Relaxed crystal structures

Ti20Ge9Sb3 (Pm), relaxed in r2SCAN:
{"group": "Pm", "cell": {"a": 7.64, "b": 5.251, "c": 13.343, "beta": 90.19}, "sites": [["Ti", "1a", 0, 0, 0], ["Ti", "1a", 0.0041, 0, 0.7426], ["Ti", "1a", 0.1314, 0, 0.3717], ["Ti", "1a", 0.5015, 0, 0.4958], ["Ti", "1a", 0.5029, 0, 0.2415], ["Ti", "1a", 0.6263, 0, 0.8714], ["Ti", "1b", 0.1113, 0.5, 0.8722], ["Ti", "1b", 0.243, 0.5, 0.5032], ["Ti", "1b", 0.2545, 0.5, 0.2386], ["Ti", "1b", 0.6135, 0.5, 0.3648], ["Ti", "1b", 0.7537, 0.5, 0.003], ["Ti", "1b", 0.7618, 0.5, 0.749], ["Ti", "2c", 0.3685, 0.2437, 0.7056], ["Ti", "2c", 0.3695, 0.2467, 0.0421], ["Ti", "2c", 0.8711, 0.2469, 0.1997], ["Ti", "2c", 0.8814, 0.2437, 0.5405], ["Ge", "1a", 0.1787, 0, 0.1786], ["Ge", "1a", 0.184, 0, 0.5649], ["Ge", "1a", 0.2579, 0, 0.8736], ["Ge", "1a", 0.6776, 0, 0.0638], ["Ge", "1a", 0.6814, 0, 0.679], ["Ge", "1a", 0.7624, 0, 0.37], ["Ge", "1b", 0.0689, 0.5, 0.0657], ["Ge", "1b", 0.0706, 0.5, 0.6784], ["Ge", "1b", 0.5695, 0.5, 0.1742], ["Sb", "1b", 0.483, 0.5, 0.8732], ["Sb", "1b", 0.5727, 0.5, 0.5673], ["Sb", "1b", 0.9835, 0.5, 0.3689]]}

SnGe6Si (I-42m), relaxed in r2SCAN:
{"group": "I-42m", "cell": {"a": 5.758, "c": 11.473}, "sites": [["Sn", "2a", 0, 0, 0], ["Si", "2b", 0, 0, 0.5], ["Ge", "4d", 0, 0.5, 0.25], ["Ge", "8i", 0.2662, 0.2662, 0.1277]]}

MoGeSi (P4/nmm), relaxed in r2SCAN:
{"group": "P4/nmm", "origin": 2, "cell": {"a": 3.421, "c": 7.686}, "sites": [["Mo", "2c", 0.25, 0.25, 0.2456], ["Ge", "2c", 0.25, 0.25, 0.6038], ["Si", "2a", 0.75, 0.25, 0]]}

Sn4Ge3Si (P-43m), relaxed in r2SCAN:
{"group": "P-43m", "cell": {"a": 6.101}, "sites": [["Si", "1a", 0, 0, 0], ["Ge", "3c", 0, 0.5, 0.5], ["Sn", "4e", 0.2479, 0.2479, 0.2479]]}

TaGeAs (P4/nmm), relaxed in PBEsol:
{"group": "P4/nmm", "origin": 2, "cell": {"a": 3.561, "c": 7.86}, "sites": [["Ta", "2c", 0.25, 0.25, 0.2619], ["As", "2c", 0.25, 0.25, 0.609], ["Ge", "2a", 0.75, 0.25, 0]]}

TaGeAs (P4/nmm), relaxed in r2SCAN:
{"group": "P4/nmm", "origin": 2, "cell": {"a": 3.588, "c": 7.89}, "sites": [["Ta", "2c", 0.25, 0.25, 0.2622], ["As", "2c", 0.25, 0.25, 0.6102], ["Ge", "2a", 0.75, 0.25, 0]]}

Ta2GeSiAs2 (P-4m2), relaxed in r2SCAN:
{"group": "P-4m2", "cell": {"a": 3.545, "c": 7.875}, "sites": [["Si", "1a", 0, 0, 0], ["Ge", "1b", 0.5, 0.5, 0], ["Ta", "2g", 0, 0.5, 0.2587], ["As", "2g", 0, 0.5, 0.6104]]}

TaGeSb (P4/nmm), relaxed in PBEsol:
{"group": "P4/nmm", "origin": 2, "cell": {"a": 3.716, "c": 8.126}, "sites": [["Ta", "2c", 0.25, 0.25, 0.246], ["Sb", "2c", 0.25, 0.25, 0.6139], ["Ge", "2a", 0.75, 0.25, 0]]}

HfTaGe2As2 (P4mm), relaxed in PBEsol:
{"group": "P4mm", "cell": {"a": 3.591, "c": 8.037}, "sites": [["Ge", "2c", 0.5, 0, 0], ["Ta", "1a", 0, 0, 0.258], ["As", "1a", 0, 0, 0.6003], ["Hf", "1b", 0.5, 0.5, 0.7279], ["As", "1b", 0.5, 0.5, 0.3824]]}

HfTaGeAs3 (Pmm2), relaxed in PBEsol:
{"group": "Pmm2", "cell": {"a": 3.651, "b": 3.638, "c": 7.934}, "sites": [["Ge", "1c", 0.5, 0, 0], ["As", "1b", 0, 0.5, 0.0013], ["Ta", "1a", 0, 0, 0.2586], ["As", "1a", 0, 0, 0.6034], ["Hf", "1d", 0.5, 0.5, 0.7282], ["As", "1d", 0.5, 0.5, 0.3803]]}

NbGeAs (P4/nmm), relaxed in r2SCAN:
{"group": "P4/nmm", "origin": 2, "cell": {"a": 3.587, "c": 7.94}, "sites": [["Nb", "2c", 0.25, 0.25, 0.2615], ["As", "2c", 0.25, 0.25, 0.6106], ["Ge", "2a", 0.75, 0.25, 0]]}

Ta7WGe8As8 (P4mm), relaxed in r2SCAN:
{"group": "P4mm", "cell": {"a": 7.169, "c": 7.851}, "sites": [["W", "1a", 0, 0, 0.2601], ["Ta", "1b", 0.5, 0.5, 0.2608], ["Ta", "2c", 0.5, 0, 0.2621], ["Ta", "4d", 0.2487, 0.2487, 0.738], ["As", "1a", 0, 0, 0.6062], ["As", "1b", 0.5, 0.5, 0.6107], ["As", "2c", 0.5, 0, 0.611], ["As", "4d", 0.2487, 0.2487, 0.3891], ["Ge", "4e", 0.2497, 0, 0.0009], ["Ge", "4f", 0.25, 0.5, -0.0002]]}

TaGeAs (Pnma), relaxed in r2SCAN:
{"group": "Pnma", "cell": {"a": 6.588, "b": 3.57, "c": 8.654}, "sites": [["Ta", "4c", 0.2377, 0.25, 0.334], ["As", "4c", 0.0785, 0.25, 0.6382], ["Ge", "4c", 0.1216, 0.25, 0.0404]]}

TaGeAs (C2/m), relaxed in r2SCAN:
{"group": "C2/m", "cell": {"a": 9.283, "b": 3.327, "c": 7.922, "beta": 116.07}, "sites": [["Ta", "4i", 0.1465, 0, 0.1808], ["As", "4i", 0.4014, 0, 0.1085], ["Ge", "4i", 0.1546, 0, 0.5375]]}
